Relaxed structures: amorphous SiO2/HfO2 with an oxide layer of 75% Ac and 25% Ti

Each slab has the added oxide between SiO2 below and HfO2 above. Learned potentials melted, quenched and relaxed it. DFT then relaxed only its middle, for up to 12 steps.

A slab (Ac6Hf24O109Si24Ti2), relaxed in r2SCAN:
165
Lattice="10.5 0 0 0 10.5 0 0 0 30" pbc="T T F"
O 2.17 0.05 5.419
O 4.675 0.869 5.444
O 9.89 1.242 5.378
O 7.197 1.579 5.621
O 4.207 8.718 5.78
O 5.341 3.475 5.899
Si 3.661 10.243 6.049
Si 0.76 0.581 6.072
Si 5.706 1.906 6.164
O 4.379 6.017 6.158
O 2.787 3.875 6.261
Si 8.631 1.666 6.371
Si 4.265 4.461 6.613
Si 4.683 7.5 6.771
O 0.191 9.733 6.778
O 0.354 4.46 6.929
O 1.183 1.843 6.997
O 8.65 3.185 6.961
O 6.298 7.531 7.032
Si 1.56 3.396 7.208
O 8.454 5.859 7.335
O 8.646 0.603 7.614
Si 9.352 4.511 7.564
O 3.704 10.429 7.674
O 5.608 1.663 7.781
Si 7.62 7.162 7.92
O 8.622 8.437 7.917
Si 9.533 9.768 7.921
O 3.813 7.754 8.127
O 4.452 4.374 8.237
Si 4.726 0.668 8.704
O 2.054 3.38 8.753
O 9.582 4.357 9.16
Si 3.229 4.327 9.319
O 2.55 5.794 9.329
O 10.252 9.98 9.34
O 7.105 6.817 9.414
Si 3.302 7.2 9.536
O 5.698 10.118 9.485
O 3.811 1.383 9.822
O 10.486 6.677 10.175
O 2.211 8.143 10.269
Si 10.016 5.144 10.509
O 4.582 6.94 10.478
Si 6.183 6.948 10.731
O 3.776 3.982 10.768
Si 0.106 10.359 10.863
O 1.644 0.362 10.99
Si 0.917 7.617 11.123
Si 5.838 9.929 11.112
Si 3.186 0.779 11.206
O 9.523 0.92 11.426
O 0.687 4.431 11.408
O 6.399 8.423 11.415
O 8.827 5.323 11.568
O 6.882 0.511 11.687
O 6.393 5.646 11.681
O 0.103 8.921 11.664
O 4.293 10.15 11.669
O 7.708 2.992 11.849
Si 8.152 1.429 12.204
O 3.123 1.953 12.307
Si 3.685 3.463 12.293
Si 7.581 4.591 12.299
O 1.42 6.735 12.397
Si 1.178 5.15 12.813
O 5.053 3.648 13.051
O 2.653 4.46 13.126
O 8.368 1.263 13.774
O 7.471 4.753 13.874
O 0.342 5.041 14.147
Ac 4.934 6.018 14.096
O 6.694 7.539 14.453
Ac 6.332 2.593 14.913
O 5.6 10.483 14.911
Ti 6.678 9.022 15.414
O 3.541 1.846 15.463
Ac 9.372 6.644 15.542
O 2.98 6.52 15.577
O 8.453 9.139 15.7
Ac 9.892 0.537 15.779
O 5.037 4.577 15.916
Ac 2.275 3.969 16.096
Ti 4.301 0.482 16.233
O 8.505 2.569 16.291
O 3.223 9.475 16.288
O 0.525 8.73 16.835
O 0.798 2.112 16.857
O 8.011 5.188 16.876
O 0.603 5.681 16.924
Hf 2.401 7.826 16.876
O 5.91 8.509 16.969
O 5.71 1.475 17.051
Si 8.346 3.698 17.385
Ac 5.68 5.588 18.144
O 7.107 3.349 18.412
O 3.926 7.5 18.44
O 9.519 0.366 18.541
O 4.164 0.29 18.623
O 1.668 3.849 18.645
O 9.539 3.757 18.555
O 1.499 0.173 18.748
O 4.374 3.559 18.715
O 9.494 7.184 18.721
Hf 0.569 1.996 18.84
O 1.523 7.32 18.758
Hf 5.384 9.061 18.825
Hf 0.43 5.548 18.933
Hf 0.269 9.018 18.946
Hf 5.615 1.896 19.034
O 6.723 0.011 19.239
O 6.663 7.758 19.528
Hf 8.375 0.426 20.239
Hf 3.074 3.814 20.236
O 7.185 5.349 20.155
Hf 2.898 0.231 20.267
Hf 8.252 3.715 20.307
Hf 8.291 7.055 20.296
Hf 2.962 7.245 20.304
O 1.912 2.045 20.391
O 1.828 5.531 20.458
O 1.715 8.984 20.536
O 9.697 2.033 20.622
O 7.111 2.076 20.555
O 9.35 9.052 20.601
O 4.387 1.915 20.738
O 9.669 5.399 20.701
O 4.321 5.574 20.659
O 4.334 9.006 20.679
O 3.225 0.254 22.375
O 8.475 0.251 22.369
O 3.234 3.747 22.374
O 8.485 3.741 22.37
O 3.227 7.256 22.378
O 8.479 7.251 22.371
O 5.753 0.25 22.571
O 0.503 0.251 22.569
O 0.512 3.748 22.563
O 5.761 3.749 22.562
O 0.505 7.25 22.57
O 5.753 7.251 22.572
Hf 4.64 2.001 22.858
Hf 9.89 2 22.855
Hf 4.645 5.498 22.859
Hf 9.896 5.496 22.854
Hf 4.638 9.002 22.863
Hf 9.89 9.001 22.855
Hf 7.226 0.249 23.956
Hf 1.974 0.252 23.959
Hf 1.977 3.748 23.957
Hf 7.229 3.745 23.954
Hf 7.228 7.248 23.956
Hf 1.976 7.251 23.96
O 3.269 2.001 24.332
O 8.519 1.995 24.328
O 3.272 5.499 24.328
O 8.523 5.495 24.322
O 3.267 9.006 24.335
O 8.519 9.001 24.326
O 0.826 2.004 24.384
O 6.078 2.002 24.384
O 0.832 5.498 24.383
O 6.084 5.497 24.383
O 0.826 9.001 24.383
O 6.079 9 24.386

A slab (Ac6Hf24O109Si24Ti2), relaxed in r2SCAN:
165
Lattice="10.5 0 0 0 10.5 0 0 0 30" pbc="T T F"
O 2.688 8.373 5.398
O 5.634 8.903 5.438
O 8.114 7.74 5.495
O 8.917 5.226 5.73
O 0.233 7.231 5.719
O 9.83 2.774 5.942
O 7.098 3.295 6.146
O 2.514 5.866 6.068
Si 4.132 8.754 6.1
O 1.936 1.716 6.218
Si 9.237 6.753 6.158
Si 1.753 7.309 6.245
Si 7.04 8.724 6.242
O 4.581 2.198 6.407
Si 8.638 3.799 6.443
O 4.945 4.82 6.388
O 7.721 10.191 6.461
O 3.812 10.216 6.708
O 10.269 0.332 6.814
Si 0.407 1.832 6.77
Si 5.612 3.394 6.812
Si 3.354 1.25 6.919
Si 3.883 5.871 6.963
O 4.424 7.41 6.988
Si 8.854 0.055 7.574
O 9.16 6.843 7.781
O 6.888 8.104 7.763
O 1.863 7.658 7.865
O 8.757 3.938 8.07
O 0.353 2.418 8.308
O 8.46 1.379 8.424
O 5.71 3.415 8.416
O 3.043 1.366 8.488
O 3.432 5.638 8.518
Si 8.254 7.881 8.635
O 9.001 9.326 8.618
Si 9.342 2.672 8.901
Si 2.546 6.866 9.143
O 1.314 6.049 9.855
Si 5.558 3.052 9.961
Si 3.081 1.757 10.055
O 8.118 7.435 10.166
O 3.238 7.837 10.217
O 3.961 3.115 10.294
O 6.059 1.567 10.37
O 9.252 2.834 10.49
O 1.641 2.092 10.748
O 6.404 4.165 10.766
O 3.752 0.564 10.912
Si 0.919 5.902 11.394
Si 5.282 0.656 11.546
O 9.829 6.023 11.628
Si 8.535 7.023 11.661
Si 3.179 7.714 11.856
Si 8.949 2.392 12.035
O 5.978 9.784 11.969
O 1.35 4.474 12.05
Si 1.418 2.854 12.161
Si 6.907 4.581 12.224
O 4.274 6.575 12.22
O 1.699 7.052 12.204
O 7.344 6.128 12.279
O 8.286 1.04 12.416
O 8.174 3.692 12.713
O 8.843 8.211 12.702
O 3.192 9.017 12.717
O 10.437 2.466 12.762
O 5.255 1.538 12.941
O 2.38 2.324 13.316
O 5.649 4.493 13.252
Si 4.681 5.798 13.559
Ac 1.666 10.341 13.806
Ac 6.956 10.404 14.04
Si 9.417 8.219 14.289
O 3.438 5.158 14.368
O 9.964 9.734 14.48
O 5.458 6.772 14.581
O 10.425 7.019 14.565
Ac 10.371 4.685 14.662
Ac 4.322 2.718 14.82
O 8.037 8.087 15.176
O 6.759 2.367 15.472
O 4.766 0.382 15.614
O 8.146 5.146 15.687
O 2.622 8.989 15.73
O 2.287 1.196 16.076
Hf 6.813 6.739 16.073
O 9.42 2.838 16.254
Ac 3.276 6.735 16.258
Ti 7.736 3.447 16.424
O 1.198 5.177 16.558
Ti 3.4 10.355 16.617
O 5.504 8.207 16.744
O 5.744 5.017 16.759
Ac 0.434 1.539 17.852
O 7.217 3.067 18.338
O 7.163 6.838 18.308
O 9.711 9.869 18.328
O 4.451 10.382 18.323
O 1.916 9.965 18.366
O 4.668 3.153 18.493
O 1.964 3.379 18.466
Hf 0.838 5.111 18.497
O 1.981 6.949 18.474
O 4.596 6.642 18.573
O 6.97 10.263 18.558
Hf 5.728 8.547 18.679
Hf 5.731 4.93 18.757
O 9.932 6.678 18.767
Hf 5.748 1.45 18.884
O 9.764 3.994 18.998
Hf 0.498 8.463 18.973
O 9.484 1.447 19.94
Hf 8.472 10.208 19.944
Hf 3.161 3.179 20.027
Hf 8.337 6.87 19.992
Hf 3.071 10.288 20.028
Hf 8.407 3.106 20.053
Hf 3.238 6.737 20.092
O 4.287 8.568 20.15
O 4.359 1.431 20.316
O 4.335 4.922 20.302
O 7.256 5.013 20.35
O 1.772 5.102 20.443
O 7.033 8.422 20.411
O 9.566 8.516 20.444
O 1.846 1.467 20.458
O 6.995 1.526 20.495
O 1.778 8.523 20.552
O 2.948 3.252 22.148
O 2.955 6.744 22.148
O 8.203 6.747 22.148
O 8.2 3.244 22.151
O 2.953 10.242 22.151
O 8.203 10.244 22.15
O 0.424 3.245 22.346
O 5.674 3.246 22.345
O 0.43 6.748 22.34
O 5.679 6.747 22.348
O 0.427 10.246 22.346
O 5.677 10.245 22.342
Hf 1.54 1.496 22.635
Hf 6.791 1.496 22.634
Hf 1.542 4.997 22.632
Hf 6.79 4.996 22.634
Hf 1.546 8.497 22.634
Hf 6.795 8.496 22.635
Hf 4.203 3.246 23.732
Hf 9.454 3.244 23.734
Hf 4.208 6.746 23.734
Hf 9.46 6.746 23.73
Hf 4.211 10.244 23.732
Hf 9.458 10.243 23.734
O 2.914 1.501 24.103
O 8.163 1.497 24.107
O 2.911 4.999 24.109
O 8.164 4.999 24.105
O 2.919 8.495 24.108
O 8.169 8.497 24.108
O 0.103 1.495 24.161
O 5.354 1.494 24.157
O 0.104 4.996 24.155
O 5.353 4.995 24.159
O 0.11 8.494 24.157
O 5.36 8.497 24.16

A slab (Ac6Hf24O109Si24Ti2), relaxed in r2SCAN:
165
Lattice="10.5 0 0 0 10.5 0 0 0 30" pbc="T T F"
O 8.064 9.692 5.291
O 6.904 7.275 5.533
O 8.141 2.042 5.733
O 1.685 6.778 5.802
O 9.667 7.594 5.807
O 1.143 9.414 5.796
O 4.306 6.373 5.929
Si 8.178 8.204 5.997
O 1.596 1.596 6.11
O 2.412 4.269 6.17
Si 8.206 0.493 6.286
Si 0.683 7.931 6.33
O 10.346 3.455 6.485
Si 2.838 5.842 6.456
Si 5.647 7.048 6.585
Si 0.858 0.258 6.678
Si 1.409 3.101 6.743
O 9.749 0.4 6.8
Si 8.802 3.103 6.809
O 8.108 4.556 6.984
O 5.395 8.51 7.314
O 6.993 0.261 7.381
O 7.948 8.412 7.617
O 6.148 6.028 7.733
O 0.767 7.976 7.961
Si 6.639 9.309 8.05
O 2.857 6.079 8.05
O 8.52 2.298 8.206
O 1.36 10.481 8.201
O 1.627 2.932 8.33
Si 7.375 5.182 8.302
O 8.344 6.156 9.15
Si 0.899 9.18 9.052
O 6.852 3.969 9.235
O 6.48 1.54 9.65
Si 7.697 2.641 9.6
Si 2.73 5.688 9.622
O 6.332 9.446 9.613
Si 1.618 3.094 9.904
O 2.239 8.857 10.036
O 10.131 9.383 9.975
O 2.861 4.124 10.085
O 1.266 6.157 10.192
O 0.221 3.803 10.342
O 4.026 6.249 10.382
Si 6.654 0.227 10.555
Si 8.133 6.697 10.667
O 1.867 1.773 10.772
O 6.544 6.436 11.022
O 8.341 8.21 11.046
O 8.078 2.852 11.125
Si 0.252 5.243 11.095
O 8.127 0.105 11.267
O 9.298 5.851 11.448
Si 5.027 6.736 11.515
Si 2.877 8.764 11.543
Si 9.39 9.532 11.467
O 4.513 8.285 11.727
O 5.672 0.443 11.802
O 0.241 0.03 12.054
Si 1.613 0.857 12.073
O 2.838 10.282 12.2
Ac 5.858 2.887 12.303
O 0.938 4.987 12.54
O 2.02 7.846 12.521
O 5.021 5.906 12.966
O 9.226 9.06 13.108
O 3.666 3.327 13.173
Ac 6.798 9.453 13.432
O 1.627 1.674 13.492
O 7.281 6.954 13.723
Si 0.338 4.892 14.019
O 6.398 1.468 14.243
Si 2.53 2.876 14.17
O 9.295 4.379 14.161
Si 5.808 6.467 14.312
Ac 0.815 8.793 14.263
O 0.135 6.362 14.746
O 1.369 3.913 14.809
O 5.067 7.76 14.887
Hf 8.51 6.013 15.037
O 6.412 5.459 15.467
O 3.184 2.419 15.586
O 6.899 9.807 15.876
Ti 6.4 1.253 15.984
O 8.859 7.77 16.212
O 10.451 10.37 16.169
O 8.145 1.389 16.609
O 5.633 2.802 16.709
O 4.72 0.5 16.846
O 2.442 8.932 16.768
O 8.881 5.068 16.854
Hf 8.61 9.844 17.067
Ti 3.836 2.027 17.203
Ac 10.068 2.598 17.236
Ac 4.888 8.604 17.174
O 2.017 1.462 17.748
Hf 1.247 10.109 17.697
Hf 9.712 6.737 17.811
Ac 6.626 4.502 18.048
O 10.097 8.667 18.366
O 7.173 9.518 18.496
O 9.723 0.509 18.605
O 0.904 6.103 18.567
O 5.148 6.447 18.73
O 4.206 3.022 18.869
O 8.439 3.015 19.036
O 8.363 6.405 19.163
O 4.635 9.765 19.621
O 1.51 9.969 19.797
Hf 6.587 9.717 20.349
Hf 9.953 9.787 20.254
Hf 1.406 6.369 20.446
O 2.872 4.995 20.564
Hf 4.57 6.437 20.556
Hf 3.803 3.208 20.73
O 2.997 7.711 20.656
O 6.77 1.188 20.837
O 8.318 8.697 20.784
Hf 8.315 2.528 20.914
Hf 3.138 9.877 20.865
O 7.979 4.536 21.149
O 5.307 4.556 21.146
Hf 8.67 6.303 21.107
O 9.87 1.159 21.198
O 3.503 1.286 21.219
O 0.003 5.111 21.161
O 0.195 7.922 21.151
O 5.686 8.005 21.23
O 1.752 2.908 22.794
O 7.007 2.905 22.803
O 1.756 6.404 22.794
O 7.007 6.398 22.799
O 1.752 9.901 22.794
O 7.001 9.907 22.801
O 4.477 2.904 22.988
O 9.728 2.908 22.999
O 4.48 6.404 22.996
O 9.728 6.407 22.991
O 4.476 9.907 22.996
O 9.721 9.904 22.986
Hf 0.337 1.154 23.274
Hf 5.592 1.156 23.286
Hf 0.343 4.658 23.28
Hf 5.594 4.653 23.282
Hf 0.341 8.158 23.276
Hf 5.59 8.155 23.282
Hf 3.004 2.903 24.378
Hf 8.255 2.905 24.389
Hf 3.004 6.403 24.382
Hf 8.257 6.404 24.384
Hf 3.001 9.904 24.381
Hf 8.255 9.903 24.383
O 1.705 1.154 24.747
O 9.4 1.15 24.802
O 4.146 1.159 24.807
O 6.958 1.158 24.762
O 4.148 4.65 24.802
O 1.706 4.659 24.757
O 6.958 4.654 24.761
O 9.402 4.659 24.807
O 1.708 8.156 24.751
O 4.15 8.153 24.807
O 6.961 8.154 24.753
O 9.403 8.157 24.804

A slab (Ac6Hf24O109Si24Ti2), relaxed in r2SCAN:
165
Lattice="10.5 0 0 0 10.5 0 0 0 30" pbc="T T F"
O 3.106 8.949 5.319
O 0.48 10.253 5.348
O 5.95 8.423 5.471
O 4.925 0.256 5.8
O 8.492 9.428 5.907
O 8.967 1.576 6.049
Si 4.584 9.181 5.997
Si 1.683 9.349 6.042
O 7.892 6.78 6.145
Si 9.61 0.079 6.227
Si 7.364 8.308 6.315
O 0.907 7.991 6.436
O 6.48 2.259 6.563
O 8.209 4.13 6.739
O 10.202 5.732 6.858
Si 5.309 1.259 7.004
Si 8.014 2.541 6.971
Si 8.597 5.654 7.089
O 3.987 2.076 7.372
O 2.145 10.183 7.354
Si 0.682 6.831 7.514
O 4.511 8.769 7.591
O 10.131 0.107 7.784
O 2.105 6.207 7.886
O 7.072 8.589 7.898
Si 1.116 0.447 8.347
O 5.833 0.377 8.267
O 1.533 2.036 8.332
O 8.243 2.182 8.543
Si 5.747 9.278 8.537
Si 3.064 2.583 8.57
O 3.358 4.165 8.638
O 8.265 6.064 8.639
O 0.012 7.313 8.919
Si 2.675 5.5 9.205
Si 9.181 6.829 9.762
O 1.136 10.28 9.796
Si 7.595 2.325 10.01
O 3.569 6.573 10.017
O 3.524 2.077 10.075
O 5.939 9.005 10.11
O 1.52 5.01 10.183
O 6.056 2.046 10.289
O 8.383 8.03 10.508
O 8.008 3.81 10.593
O 3.51 9.178 10.738
O 9.719 5.912 10.995
Si 1.95 9.651 10.977
O 8.58 1.559 11.139
Si 4.718 2.476 11.157
Si 3.18 7.592 11.191
Si 6.911 8.235 11.21
O 4.832 4.091 11.448
Si 0.515 5.006 11.43
O 1.563 8.08 11.416
O 0.036 3.445 11.543
O 6.232 6.822 11.529
Si 8.996 3.072 11.669
O 2.011 0.198 12.183
Ti 5.163 5.553 12.539
O 4.622 1.666 12.559
O 3.88 7.214 12.565
O 6.942 9.2 12.556
O 1.101 5.527 12.794
O 8.478 3.259 13.171
Ac 4.546 9.742 13.322
O 10.286 9.963 13.442
O 6.805 5.403 13.605
Si 1.3 10.449 13.64
O 4.319 4.978 13.992
Ac 0.459 7.355 14.057
Si 7.735 4.262 14.204
O 1.467 1.393 14.329
O 2.171 9.26 14.299
Ac 8.221 0.048 14.384
Ac 4.249 3.014 15.159
O 8.827 5.057 15.154
O 5.404 0.706 15.265
O 7.052 3.197 15.254
O 8.982 8.51 15.5
O 9.656 2.097 15.601
O 5.494 8.715 15.619
Si 0.794 1.874 15.757
O 1.676 3.249 15.882
O 1.404 6.384 16.013
Ac 7.25 7.052 16.246
Si 5.429 10.108 16.491
Hf 8.671 3.583 16.682
O 0.929 0.679 16.793
Ti 1.71 4.92 16.879
O 3.532 4.533 17.149
O 6.858 10.181 17.315
O 10.395 4.369 17.389
O 7.25 4.856 17.362
O 4.194 10.372 17.515
Ac 0.139 9.256 17.915
O 8.377 7.898 18.529
O 2.179 8.096 18.639
O 8.581 2.845 18.666
O 5.332 3.061 18.9
O 1.724 5.508 18.864
O 1.917 3.07 18.975
O 5.312 5.715 19.059
O 5.371 8.586 19.099
Hf 3.661 4.355 19.193
Hf 7.25 9.435 19.215
Hf 3.457 9.491 19.201
Hf 6.958 4.432 19.299
O 9.022 0.043 19.351
Hf 0.113 4.184 19.406
O 8.876 5.294 19.384
O 1.674 0.091 19.475
O 0.058 7.998 20.349
Hf 2.004 1.741 20.442
Hf 8.636 1.698 20.354
Hf 1.838 6.974 20.381
Hf 8.845 6.959 20.466
Hf 5.32 7.092 20.539
Hf 5.332 1.893 20.574
O 0.018 2.454 20.631
O 6.878 0.401 20.728
O 3.83 0.413 20.766
O 3.645 2.966 20.826
O 7.081 2.954 20.818
O 7.193 8.149 20.834
O 3.514 8.151 20.82
O 3.527 5.612 20.884
O 0.263 5.469 20.999
O 6.979 5.645 20.983
O 1.836 1.449 22.588
O 5.337 1.449 22.592
O 8.837 1.45 22.592
O 1.838 6.701 22.598
O 5.337 6.697 22.595
O 8.841 6.701 22.594
O 1.841 4.173 22.787
O 5.339 4.17 22.788
O 8.84 4.174 22.792
O 1.84 9.422 22.79
O 5.34 9.42 22.786
O 8.839 9.422 22.788
Hf 0.088 0.037 23.073
Hf 3.591 0.035 23.072
Hf 7.091 0.036 23.075
Hf 0.09 5.289 23.079
Hf 3.59 5.287 23.077
Hf 7.09 5.286 23.077
Hf 1.84 2.699 24.174
Hf 5.339 2.698 24.178
Hf 8.839 2.698 24.178
Hf 5.339 7.949 24.178
Hf 8.839 7.95 24.179
Hf 1.838 7.951 24.182
O 0.089 1.403 24.545
O 3.589 1.403 24.543
O 7.09 1.402 24.549
O 7.09 6.654 24.548
O 0.092 3.844 24.602
O 3.589 3.844 24.602
O 7.088 3.844 24.604
O 0.088 6.655 24.553
O 3.591 6.653 24.55
O 0.089 9.097 24.602
O 3.591 9.096 24.603
O 7.088 9.095 24.603

A slab (Ac6Hf24O109Si24Ti2), relaxed in r2SCAN:
165
Lattice="10.5 0 0 0 10.5 0 0 0 30" pbc="T T F"
O 5.563 3.87 5.339
O 8.309 4.967 5.353
O 2.836 3.386 5.573
O 0.028 6.51 5.613
O 0.514 9.245 5.729
O 0.252 3.848 5.837
O 1.137 1.319 6.031
Si 7.028 4.199 6.041
Si 9.777 5.136 6.075
O 6.629 0.207 6.234
O 7.637 2.713 6.249
Si 4.324 3.213 6.215
O 9.182 0.542 6.252
O 4.456 1.588 6.344
Si 1.472 2.885 6.31
Si 0.607 7.782 6.443
O 4.326 9.26 6.393
Si 0.201 0.11 6.564
Si 7.81 1.194 6.749
Si 5.103 0.162 6.785
O 2.194 7.564 6.761
O 6.644 5.121 7.336
Si 3.623 8.075 7.332
O 4.559 6.758 7.545
O 4.365 4.037 7.638
O 9.522 5.233 7.662
O 10.154 7.907 7.766
O 1.792 2.909 7.901
Si 5.218 5.362 8.104
O 0.399 10.289 8.185
O 5.194 0.178 8.393
O 7.838 1.337 8.351
O 3.38 8.829 8.757
Si 10.381 8.952 8.998
Si 9.459 4.768 9.197
Si 1.713 3.382 9.434
O 8.191 3.799 9.414
Si 4.474 9.753 9.508
O 0.219 3.901 9.64
Si 8.119 2.187 9.686
O 5.428 5.395 9.687
O 9.038 9.204 9.92
O 2.591 4.635 10.008
O 0.855 8.059 9.974
O 9.511 6.065 10.188
O 5.452 8.745 10.294
O 9.474 1.679 10.366
O 2.052 2.138 10.377
O 3.672 0.091 10.604
O 6.869 1.95 10.645
Si 0.097 6.98 10.952
O 0.834 0.007 11.233
O 4.454 2.538 11.211
Si 3.222 1.511 11.297
Si 5.455 5.466 11.294
Si 2.494 5.097 11.584
Si 8.807 9.131 11.553
Si 10.22 1.052 11.665
O 1.35 6.291 11.696
Si 5.954 2.575 11.813
O 6.266 6.74 11.82
Si 5.871 8.314 11.809
O 3.953 5.805 11.875
O 6.172 4.193 11.983
O 9.809 7.912 12.05
O 7.309 8.964 12.053
O 9.101 0.005 12.352
Ac 2.198 9.152 12.557
O 2.252 4.053 12.723
O 2.963 1.061 12.803
O 10.389 2.056 12.887
O 4.779 8.725 12.916
O 6.276 1.747 13.134
Ac 8.313 1.456 14.516
Ac 1.663 2.626 14.517
O 2.282 7.767 14.577
Ac 4.985 0.182 14.767
O 1.901 10.369 14.842
O 4.059 2.495 15.104
Ac 4.008 6.168 15.07
O 9.672 3.304 15.355
O 7.288 9.928 15.458
O 2.313 4.733 15.868
O 6.423 2.041 16
Ti 2.1 8.977 15.951
Si 5.088 2.894 16.285
O 5.377 4.507 16.366
O 7.808 6.03 16.46
O 3.842 9.357 16.553
Hf 9.286 4.595 16.741
O 10.406 6.217 16.937
O 0.61 8.99 17.05
O 5.474 7.095 17.055
O 2.818 7.097 17.215
Ac 7.788 8.574 17.32
Hf 1.625 5.516 17.52
Ti 6.485 5.569 17.612
O 4.369 2.423 17.675
O 0.283 3.812 17.989
O 7.894 3.933 18.008
Hf 4.224 8.211 18.327
O 5.793 9.382 18.818
Hf 0.718 8.621 18.98
O 5.712 4.431 19.097
O 2.6 4.456 19.062
O 2.62 9.353 19.096
O 6.96 6.616 19.152
O 9.346 9.216 19.152
O 7.707 0.919 19.401
O 0.643 0.853 19.503
Hf 4.175 3.119 19.482
O 1.228 6.758 19.489
Hf 0.748 2.938 19.7
Hf 7.493 2.971 19.687
O 4.167 6.877 20.002
O 5.663 2.019 20.286
O 2.651 2.068 20.262
O 9.389 2.474 20.334
Hf 6.081 0.021 20.473
Hf 9.347 0.287 20.48
Hf 5.927 5.759 20.64
Hf 2.381 0.135 20.667
Hf 2.472 5.722 20.697
O 0.972 4.334 21.124
O 7.411 4.376 21.11
O 0.713 9.502 21.102
O 4.221 9.897 21.125
O 4.196 4.521 21.157
O 7.707 9.667 21.213
O 2.446 0.419 22.784
O 5.951 0.417 22.783
O 9.45 0.421 22.784
O 2.455 5.67 22.797
O 5.954 5.669 22.797
O 9.457 5.674 22.803
O 2.45 3.143 22.988
O 5.953 3.142 22.985
O 9.453 3.146 22.992
O 2.455 8.39 22.981
O 5.953 8.388 22.981
O 9.454 8.392 22.989
Hf 0.703 4.261 23.285
Hf 4.203 4.258 23.277
Hf 7.703 4.26 23.282
Hf 0.705 9.508 23.265
Hf 4.204 9.506 23.263
Hf 7.702 9.505 23.267
Hf 2.45 1.668 24.372
Hf 5.951 1.668 24.37
Hf 9.45 1.668 24.373
Hf 2.456 6.923 24.379
Hf 5.954 6.921 24.38
Hf 9.456 6.925 24.385
O 0.698 0.373 24.74
O 4.201 0.375 24.735
O 7.7 0.373 24.74
O 0.701 2.814 24.806
O 4.201 2.815 24.801
O 7.7 2.815 24.805
O 0.711 5.627 24.76
O 4.206 5.626 24.752
O 7.704 5.626 24.757
O 0.708 8.071 24.799
O 4.204 8.071 24.8
O 7.702 8.069 24.801
